Tetragonal Li2Mg3As2Se from first principles

The formula and the starting structure were drawn at random, so another structure may well be more stable.

Method
Structure relaxed by PBEsol in the program VASP. Relaxed separately: the machine-learned potential PET-OMat-S.

Computing times, on virtual CPUs of a shared server
Method | k-points | One run
PBEsol (VASP) | 10×10×4 | 1.9 min on 1 CPU
r2SCAN (VASP) | 10×10×4 | 4 min on 2 CPUs
PET-OMat-S | n/a | under 1 s on 1 CPU
One run is the wall time to compute the 8-atom cell from scratch, at fixed geometry with those k-points, plus any analysis of its bands, orbitals and charges, which differs between methods.

The density of states is a broadened average over interpolated bands, and can be 20% or more from the value at the Fermi level itself.

Structure
The crystal is tetragonal (P4/mmm). Its primitive cell in POSCAR format:
Li2Mg3As2Se
1.0
3.8672 0 0
0 3.8672 0
0 0 9.8586
Li Mg As Se
2 3 2 1
Direct
0.5 0 0
0 0.5 0
0 0 0.5
0.5 0.5 0.2402
0.5 0.5 0.7598
0 0 0.1931
0 0 0.8069
0.5 0.5 0.5

Properties
Property | Method and value
Formation energy (eV/atom) | PBEsol gives −0.716, PET-OMat-S gives −0.694
Bulk modulus (GPa) | PBEsol gives 54, PET-OMat-S gives 51
Density of states within 0.4 eV of E_F (states/eV per atom) | PBEsol gives 0.20
Shear modulus (GPa) | PBEsol gives 26, PET-OMat-S gives 25

Stability
At 0 K, PBEsol finds no imaginary vibration at the zone centre.